Relaxed surfaces of V2PC (P63/mmc)

Miller indices refer to the conventional cell with roughly a = 3.1 Å, c = 10.9 Å. A slab's termination, or an adsorbate's site, needn't be the most stable one. Unless it was free, the lattice is the bulk crystal's, which may come from another functional.

A (0001) slab (4 C, 4 P and 8 V atoms), relaxed in RPBE:
16
Lattice="3.088 0 0 0 5.3486 0 0 0 25.5167" pbc="T T F"
P 1.544 4.568 7.274
V 0 3.625 8.938
V 1.544 0.803 9.01
C 1.544 2.663 9.966
C 0 5.328 10.002
V 0 1.788 11.092
V 1.544 4.42 11.129
P 1.544 0.873 12.758
P 0 3.547 12.759
V 0 1.746 14.388
V 1.544 4.462 14.424
C 1.544 2.654 15.515
C 0 5.337 15.55
V 0 3.478 16.507
V 1.544 0.951 16.579
P 0 1.894 18.243

A (0001) slab with O added as an adsorbate (8 C, 1 O, 8 P and 16 V atoms), relaxed in RPBE with the first 22 atoms held:
33
Lattice="3.088 5.3486 0 -3.088 5.3486 0 0 0 25.5167" pbc="T T F"
P -1.544 4.568 6.024
P 1.544 4.568 6.024
V 0 3.625 7.688
V 0 8.974 7.688
V -1.544 6.152 7.76
V 1.544 6.152 7.76
C -1.544 8.012 8.716
C 1.544 8.012 8.716
C 0 5.328 8.752
C 0 10.676 8.752
V 0 1.788 9.842
V 0 7.137 9.842
V -1.544 4.42 9.879
V 1.544 4.42 9.879
P 0 3.547 11.509
P -1.544 6.221 11.508
P 1.544 6.221 11.508
P 0 8.896 11.509
V 0 1.746 13.138
V 0 7.095 13.138
V -1.544 4.462 13.174
V 1.544 4.462 13.174
C -1.539 8.003 14.209
C 1.543 7.993 14.245
C 0.011 5.339 14.263
C 3.061 5.35 14.31
V -0.076 3.586 15.285
V -1.502 6.124 15.338
V 1.468 6.273 15.257
V 0.11 8.913 15.339
O -1.527 4.424 16.399
P 0.104 7.053 17.067
P 1.374 2.769 17.186

A (0001) slab (8 C, 8 P and 16 V atoms), relaxed in RPBE with the first 22 atoms held:
32
Lattice="3.088 5.3486 0 -3.088 5.3486 0 0 0 25.5167" pbc="T T F"
P -1.544 4.568 6.024
P 1.544 4.568 6.024
V 0 3.625 7.688
V 0 8.974 7.688
V -1.544 6.152 7.76
V 1.544 6.152 7.76
C -1.544 8.012 8.716
C 1.544 8.012 8.716
C 0 5.328 8.752
C 0 10.676 8.752
V 0 1.788 9.842
V 0 7.137 9.842
V -1.544 4.42 9.879
V 1.544 4.42 9.879
P 0 3.547 11.509
P -1.544 6.221 11.508
P 1.544 6.221 11.508
P 0 8.896 11.509
V 0 1.746 13.138
V 0 7.095 13.138
V -1.544 4.462 13.174
V 1.544 4.462 13.174
C -1.538 8.005 14.215
C 0.004 5.337 14.302
C 1.542 7.999 14.285
C 0 10.683 14.385
V 0.046 3.517 15.252
V -1.507 6.302 15.29
V 1.474 6.27 15.293
V -0.042 8.827 15.29
P 1.348 2.778 17.135
P 0.108 7.059 17.123
